Relaxed structures from a DFT study of these cases:
- the reaction Hf(acnac)* + F* + Hacnac(g) → Hf(acnac)2* + HF(g) (acnac = 4-iminopent-2-en-2-olate) at a top Hf atom (originally bonded to already come out onto the surface, 6.3 Å from its site, and has 6 F) on fluorinated monoclinic HfO2(-111), with 18.3 F per nm²
- the reaction Hf(acnac)2* + 2 F* → Hf vacancy + HfF2(acnac)2(g) (acnac = 4-iminopent-2-en-2-olate) at a top Hf atom (originally bonded to already come out onto the surface, 6.3 Å from its site, and has 6 F) on fluorinated monoclinic HfO2(-111), with 18.3 F per nm²
- the reaction Hf* + 4 F* → Hf vacancy + HfF4(g) at a top Hf atom (originally bonded to already come out onto the surface, 6.3 Å from its site, and has 6 F) on fluorinated monoclinic HfO2(-111), with 18.3 F per nm²
- the reaction Hf* + 4 F* + 2 Hacnac(g) → Hf vacancy + HfF2(acnac)2(g) + 2 HF(g) (acnac = 4-iminopent-2-en-2-olate) at a top Hf atom (originally bonded to already come out onto the surface, 6.3 Å from its site, and has 6 F) on fluorinated monoclinic HfO2(-111), with 18.3 F per nm²
- a top Hf atom (originally bonded to already come out onto the surface, 6.3 Å from its site, and has 6 F) carrying 1 acnac (the surface has 1 F fewer; acnac = 4-iminopent-2-en-2-olate) on fluorinated monoclinic HfO2(-111), with 18.3 F per nm²
- a top Hf atom (originally bonded to already come out onto the surface, 6.3 Å from its site, and has 6 F) carrying 2 acnac (the surface has 2 F fewer; acnac = 4-iminopent-2-en-2-olate) on fluorinated monoclinic HfO2(-111), with 18.3 F per nm²

They can include metastable forms and reference structures, such as a clean host or a free molecule. Learned potentials proposed many of the starting structures, and made any amorphous part.

A slab (C10F46H16Hf36N2O50), relaxed in r2SCAN+rVV10 with the first 48 atoms held:
160
Lattice="11.8704 0 0 -4.9449 11.0328 0 0 0 30" pbc="T T F"
F 9.338 1.95 6.002
F 3.736 5.632 6
F -1.868 9.308 6
F 6.496 1.331 6.55
F 0.893 5.012 6.549
F 7.156 8.689 6.55
F 2.478 2.904 6.79
F 8.741 6.584 6.793
F 3.136 10.257 6.793
F -0.059 2.375 6.91
F 6.208 6.051 6.912
F 0.603 9.726 6.913
F 7.902 3.656 7.112
F 2.297 7.333 7.113
F -3.308 11.009 7.113
F 10.588 0.273 7.436
F 4.982 3.952 7.436
F -0.624 7.63 7.437
O 4.238 0.622 7.831
Hf 9.644 2.478 7.787
O -1.368 4.301 7.831
Hf 4.039 6.155 7.787
O 4.898 7.978 7.832
Hf -1.566 9.832 7.787
Hf 6.326 0.195 8.047
Hf 0.721 3.875 8.045
Hf 6.986 7.552 8.046
Hf 3.796 2.488 8.232
Hf -1.809 6.166 8.234
Hf 4.457 9.844 8.233
F 8.348 0.873 8.5
F 2.743 4.551 8.499
F -2.862 8.229 8.502
Hf 0.484 0.349 8.714
Hf 6.749 4.027 8.713
Hf 1.143 7.705 8.713
F 1.806 2.053 8.871
O 5.873 2.157 8.941
F 8.072 5.729 8.873
O 0.267 5.835 8.941
F 2.467 9.407 8.875
O 6.533 9.512 8.942
O -0.677 2.062 9.205
O 5.588 5.74 9.205
O -0.017 9.419 9.206
O 8.494 3.226 9.455
O 2.889 6.904 9.455
O -2.716 10.583 9.456
O 3.787 2.909 10.193
O -1.783 6.578 10.167
O 4.48 10.306 10.158
O 6.585 0.207 10.473
O 1.011 3.862 10.525
O 7.269 7.553 10.464
O 0.212 0.261 10.799
O 6.481 3.942 10.815
O 0.875 7.613 10.819
Hf 5.462 2.004 11.114
Hf -0.073 5.647 11.114
Hf 6.146 9.316 11.067
O 4.867 7.771 11.179
O 4.199 0.42 11.282
Hf -0.269 2.302 11.257
O -1.377 4.086 11.296
Hf 5.967 5.988 11.29
Hf 0.373 9.674 11.298
Hf 8.546 3.502 11.518
O 4.03 5.357 11.547
Hf 2.929 7.144 11.512
Hf -2.678 10.857 11.496
O 9.656 1.691 11.612
O -1.574 9.048 11.568
Hf 8.341 0.122 11.696
Hf -2.851 7.459 11.69
Hf 2.767 3.784 11.836
O 8.026 5.542 12
O 2.414 9.24 11.982
O 1.751 1.826 12.065
O 7.223 1.91 12.289
O 1.662 5.596 12.344
O -3.97 9.263 12.281
O -1.181 6.538 12.62
O 5.067 10.157 12.611
O 4.464 2.848 12.715
F -0.226 2.584 13.327
O 5.976 6.294 13.338
O 0.48 10.017 13.368
O 3.423 7.537 13.519
O 8.705 3.667 13.621
O -2.288 10.914 13.655
O -3.233 7.348 13.838
O 8.055 0.034 13.895
O 2.328 3.626 13.97
F 0.809 7.485 13.957
O 0.181 0.056 14.074
Hf 7.655 5.392 14.107
Hf 2.218 9.12 14.099
Hf 1.429 1.673 14.249
F -0.093 5.018 14.32
Hf -3.536 9.345 14.412
Hf 7.687 2.117 14.45
O 6.423 3.781 14.546
F 6.207 8.71 14.457
Hf 5.211 10.721 14.523
Hf -1.224 6.86 14.587
F 5.673 1.316 14.676
Hf 4.463 3.386 14.775
Hf 1.811 5.559 14.836
F 9.754 1.612 14.871
O 3.929 5.299 14.949
Hf 4.831 7.073 15.003
O -1.535 8.833 15.014
Hf -0.631 10.661 15.007
F 3.325 1.634 15.211
F 3.983 9.241 15.357
F 9.322 5.569 15.455
F 6.675 6.208 15.72
F 2.54 7.296 15.733
F 1.166 9.702 15.736
F 0.594 2.185 15.886
F -3.117 10.841 15.995
F 0.075 6.612 16.099
F 7.864 8.67 16.283
F 7.694 1.977 16.361
F 6.02 10.516 16.427
F 1.773 4.616 16.47
F 4.709 3.172 16.668
F 4.868 7.416 16.9
F -0.617 10.971 16.906
Hf -4.203 10.272 17.797
H -0.283 8.291 18.004
H 2.92 0.848 18.249
H 6.33 5.554 18.327
N 1.926 0.933 18.461
O -2.583 9.325 18.545
H 2.396 4.036 18.614
H 9.079 1.819 18.684
C -2.272 8.073 18.72
H -0.59 6.733 18.808
C -0.811 7.798 18.822
N 6.747 8.571 18.788
O 11.268 0.286 18.888
H 3.632 2.8 18.858
C 8.639 7.097 18.857
C 7.248 7.363 18.935
H 5.736 8.576 18.878
C 1.599 2.1 18.962
H 8.963 6.075 18.995
C 2.651 3.14 19.183
C 6.345 6.202 19.207
C 11.099 1.528 19.251
C 0.264 2.424 19.311
H 5.323 6.519 19.403
C 9.693 1.897 19.586
H 0.06 3.43 19.648
H -0.436 8.238 19.75
H 9.623 2.909 19.977
H 6.72 5.61 20.044
H 2.681 3.414 20.24
H 9.287 1.191 20.313

A slab (C10F46H16Hf36N2O50), relaxed in r2SCAN+rVV10 with the first 48 atoms held:
160
Lattice="11.8704 0 0 -4.9449 11.0328 0 0 0 30" pbc="T T F"
F 9.338 1.95 6.002
F 3.736 5.632 6
F -1.868 9.308 6
F 6.496 1.331 6.55
F 0.893 5.012 6.549
F 7.156 8.689 6.55
F 2.478 2.904 6.79
F 8.741 6.584 6.793
F 3.136 10.257 6.793
F -0.059 2.375 6.91
F 6.208 6.051 6.912
F 0.603 9.726 6.913
F 7.902 3.656 7.112
F 2.297 7.333 7.113
F -3.308 11.009 7.113
F 10.588 0.273 7.436
F 4.982 3.952 7.436
F -0.624 7.63 7.437
O 4.238 0.622 7.831
Hf 9.644 2.478 7.787
O -1.368 4.301 7.831
Hf 4.039 6.155 7.787
O 4.898 7.978 7.832
Hf -1.566 9.832 7.787
Hf 6.326 0.195 8.047
Hf 0.721 3.875 8.045
Hf 6.986 7.552 8.046
Hf 3.796 2.488 8.232
Hf -1.809 6.166 8.234
Hf 4.457 9.844 8.233
F 8.348 0.873 8.5
F 2.743 4.551 8.499
F -2.862 8.229 8.502
Hf 0.484 0.349 8.714
Hf 6.749 4.027 8.713
Hf 1.143 7.705 8.713
F 1.806 2.053 8.871
O 5.873 2.157 8.941
F 8.072 5.729 8.873
O 0.267 5.835 8.941
F 2.467 9.407 8.875
O 6.533 9.512 8.942
O -0.677 2.062 9.205
O 5.588 5.74 9.205
O -0.017 9.419 9.206
O 8.494 3.226 9.455
O 2.889 6.904 9.455
O -2.716 10.583 9.456
O 3.794 2.906 10.187
O -1.785 6.591 10.169
O 4.478 10.298 10.162
O 6.594 0.192 10.484
O 1.01 3.872 10.519
O 7.266 7.557 10.478
O 0.212 0.263 10.799
O 6.482 3.944 10.816
O 0.88 7.619 10.821
Hf 5.473 1.998 11.116
Hf -0.1 5.657 11.126
Hf 6.154 9.319 11.071
O 4.86 7.777 11.211
O 4.204 0.419 11.275
Hf -0.268 2.308 11.252
O -1.385 4.084 11.269
Hf 5.973 5.993 11.293
Hf 0.378 9.671 11.306
Hf 8.545 3.5 11.517
O 4.025 5.361 11.548
Hf 2.929 7.148 11.499
Hf -2.676 10.865 11.498
O 9.665 1.686 11.629
O -1.566 9.056 11.579
Hf 8.348 0.114 11.711
Hf -2.833 7.46 11.719
Hf 2.777 3.775 11.809
O 1.748 1.841 12.05
O 8.028 5.543 11.995
O 2.433 9.218 12.026
O 7.23 1.903 12.286
O 1.643 5.598 12.349
O -3.96 9.275 12.287
O -1.185 6.52 12.644
O 5.069 10.152 12.615
O 4.479 2.845 12.702
F -0.189 2.698 13.315
O 5.987 6.315 13.33
O 0.487 10.029 13.372
O 8.712 3.666 13.605
O 3.309 7.39 13.574
O -2.298 10.967 13.646
O 8.059 0.035 13.912
O 2.389 3.664 13.938
O -3.245 7.363 13.861
O 0.173 0.116 14.05
F 0.747 7.517 14.046
Hf 7.666 5.391 14.097
Hf 2.198 9.105 14.141
Hf 1.426 1.723 14.24
Hf 7.695 2.12 14.447
F 6.225 8.736 14.433
Hf -3.544 9.381 14.418
O 6.439 3.786 14.54
F -0.031 5.176 14.506
Hf 5.216 10.751 14.52
Hf 1.966 5.668 14.635
F 5.668 1.341 14.657
Hf -1.27 6.89 14.68
F 9.769 1.644 14.847
Hf 4.484 3.391 14.776
O 4.017 5.314 15.003
Hf 4.889 7.096 15.019
O -1.572 8.907 14.971
Hf -0.642 10.698 14.982
F 3.311 1.659 15.213
F 4.013 9.208 15.293
F 9.279 5.529 15.453
F 6.691 6.219 15.714
F 1.163 9.777 15.743
F 2.459 7.388 15.763
F 0.622 2.267 15.876
F -3.154 10.853 16
F 1.754 4.866 16.348
F 7.831 8.671 16.289
F 7.701 1.944 16.352
F -0.365 6.926 16.384
F 6.013 10.535 16.408
F 4.73 3.134 16.66
F 4.912 7.461 16.895
F -0.627 11.027 16.896
Hf -4.223 10.241 17.82
H 2.836 0.981 18.109
H 2.254 4.023 18.326
H -1.48 9.918 18.314
N 1.86 0.974 18.4
N -2.323 9.367 18.447
H 5.777 6.334 18.634
H 0.073 8.42 18.608
H 9.005 1.724 18.782
H 3.519 2.888 18.797
O 11.247 0.257 18.903
C 1.504 2.134 18.913
H -0.426 6.745 18.861
C -2.047 8.148 18.858
O 7.024 8.672 18.904
C 2.513 3.229 19.032
C -3.05 7.182 19.105
C 7.477 7.473 19.138
C -0.624 7.777 19.144
C 11.043 1.48 19.294
C 0.183 2.407 19.338
H -2.736 6.18 19.363
C 6.446 6.459 19.488
C 9.637 1.799 19.672
H -0.037 3.404 19.692
H 6.891 5.502 19.752
H 2.488 3.659 20.036
H 9.546 2.799 20.088
H -0.445 7.877 20.219
H 5.838 6.829 20.315
H 9.27 1.062 20.389

A slab (C10F46H16Hf36N2O50), relaxed in r2SCAN+rVV10 with the first 48 atoms held:
160
Lattice="11.8704 0 0 -4.9449 11.0328 0 0 0 30" pbc="T T F"
F 9.338 1.95 6.002
F 3.736 5.632 6
F -1.868 9.308 6
F 6.496 1.331 6.55
F 0.893 5.012 6.549
F 7.156 8.689 6.55
F 2.478 2.904 6.79
F 8.741 6.584 6.793
F 3.136 10.257 6.793
F -0.059 2.375 6.91
F 6.208 6.051 6.912
F 0.603 9.726 6.913
F 7.902 3.656 7.112
F 2.297 7.333 7.113
F -3.308 11.009 7.113
F 10.588 0.273 7.436
F 4.982 3.952 7.436
F -0.624 7.63 7.437
O 4.238 0.622 7.831
Hf 9.644 2.478 7.787
O -1.368 4.301 7.831
Hf 4.039 6.155 7.787
O 4.898 7.978 7.832
Hf -1.566 9.832 7.787
Hf 6.326 0.195 8.047
Hf 0.721 3.875 8.045
Hf 6.986 7.552 8.046
Hf 3.796 2.488 8.232
Hf -1.809 6.166 8.234
Hf 4.457 9.844 8.233
F 8.348 0.873 8.5
F 2.743 4.551 8.499
F -2.862 8.229 8.502
Hf 0.484 0.349 8.714
Hf 6.749 4.027 8.713
Hf 1.143 7.705 8.713
F 1.806 2.053 8.871
O 5.873 2.157 8.941
F 8.072 5.729 8.873
O 0.267 5.835 8.941
F 2.467 9.407 8.875
O 6.533 9.512 8.942
O -0.677 2.062 9.205
O 5.588 5.74 9.205
O -0.017 9.419 9.206
O 8.494 3.226 9.455
O 2.889 6.904 9.455
O -2.716 10.583 9.456
O 3.794 2.906 10.188
O -1.785 6.59 10.169
O 4.479 10.3 10.161
O 6.595 0.193 10.486
O 1.01 3.872 10.52
O 7.266 7.556 10.476
O 0.212 0.263 10.799
O 6.482 3.943 10.815
O 0.879 7.618 10.822
Hf 5.473 1.999 11.117
Hf -0.1 5.656 11.125
Hf 6.155 9.318 11.069
O 4.86 7.776 11.207
O 4.205 0.419 11.274
Hf -0.267 2.307 11.254
O -1.386 4.084 11.268
Hf 5.972 5.992 11.291
Hf 0.378 9.672 11.309
Hf 8.545 3.5 11.518
O 4.026 5.361 11.547
Hf 2.929 7.148 11.498
Hf -2.675 10.867 11.498
O 9.665 1.685 11.632
O -1.566 9.056 11.58
Hf 8.347 0.113 11.71
Hf -2.833 7.46 11.716
Hf 2.777 3.774 11.81
O 8.025 5.543 11.997
O 2.435 9.218 12.023
O 1.748 1.841 12.052
O 7.23 1.905 12.289
O 1.644 5.597 12.349
O -3.96 9.276 12.282
O -1.186 6.519 12.642
O 5.067 10.144 12.615
O 4.48 2.845 12.704
F -0.188 2.697 13.315
O 5.984 6.319 13.333
O 0.491 10.029 13.372
O 8.712 3.668 13.608
O 3.312 7.393 13.572
O -2.296 10.97 13.645
O 8.061 0.036 13.911
O 2.388 3.663 13.94
O -3.246 7.364 13.857
O 0.169 0.118 14.04
F 0.747 7.516 14.039
Hf 7.664 5.394 14.098
Hf 2.196 9.107 14.139
Hf 1.426 1.722 14.246
Hf 7.696 2.122 14.449
F 6.232 8.737 14.449
Hf -3.536 9.386 14.406
O 6.439 3.79 14.543
F -0.034 5.17 14.496
Hf 5.217 10.748 14.515
Hf 1.96 5.667 14.635
F 5.671 1.345 14.665
Hf -1.27 6.891 14.676
Hf 4.484 3.393 14.779
F 9.769 1.64 14.854
O 4.014 5.316 15.001
Hf 4.883 7.096 15.012
O -1.567 8.907 14.962
Hf -0.639 10.702 14.998
F 3.314 1.663 15.217
F 4.014 9.206 15.294
F 9.275 5.534 15.455
F 6.689 6.233 15.717
F 1.176 9.792 15.745
F 2.451 7.389 15.759
F 0.608 2.268 15.875
F -3.173 10.887 15.984
F 1.753 4.86 16.347
F 7.888 8.687 16.285
F 7.704 1.958 16.356
F -0.353 6.906 16.373
F 6.009 10.514 16.409
F 4.726 3.149 16.666
F 4.876 7.443 16.903
F -0.668 10.98 16.898
Hf -4.213 10.27 17.805
H 2.836 0.946 18.246
H 2.196 4.053 18.337
H -0.159 8.558 18.262
N 1.837 0.99 18.447
H 8.947 1.667 18.649
O -2.555 9.416 18.575
H 5.635 6.184 18.67
C -2.171 8.201 18.828
N 6.824 8.535 18.801
O 11.212 0.23 18.887
C 1.449 2.158 18.9
H 3.456 2.933 18.861
H 5.811 8.481 18.866
C -3.077 7.17 18.959
C 7.392 7.357 18.984
C -0.709 8.033 19.042
C 2.438 3.266 19.056
H -2.697 6.175 19.143
H -0.415 6.986 19.051
C 10.98 1.474 19.213
C 0.098 2.423 19.24
H 7.059 5.238 19.15
C 6.526 6.175 19.298
C 9.56 1.781 19.548
H -0.157 3.428 19.541
H 9.444 2.793 19.928
H -0.446 8.498 19.998
H 2.369 3.697 20.056
H 9.19 1.064 20.283
H 6.208 6.228 20.343
